Relaxed surfaces of NbHf3C4 (Pm-3m)

Miller indices refer to the conventional cell with roughly a = 4.6 Å. A slab's termination, or an adsorbate's site, needn't be the most stable one. Unless it was free, the lattice is the bulk crystal's, which may come from another functional.

A (100) slab (12 C, 9 Hf and 3 Nb atoms), relaxed in r2SCAN with the first 8 atoms held:
24
Lattice="4.5967 0 0 0 4.5967 0 0 0 26.4918" pbc="T T F"
C 0 0 12.097
Hf 2.298 0 12.097
Hf 0 2.298 12.097
C 2.298 2.298 12.097
Nb 0 0 14.395
C 2.298 0 14.395
C 0 2.298 14.395
Hf 2.298 2.298 14.395
C 2.298 2.298 7.494
C 0 0 7.564
Hf 2.298 0 7.583
Hf 0 2.298 7.583
Nb 0 0 9.832
C 2.298 0 9.78
C 0 2.298 9.78
Hf 2.298 2.298 9.821
C 0 0 16.747
Hf 2.298 0 16.658
Hf 0 2.298 16.658
C 2.298 2.298 16.723
Nb 0 0 18.818
Hf 2.298 2.298 18.934
C 2.298 0 18.995
C 0 2.298 18.995
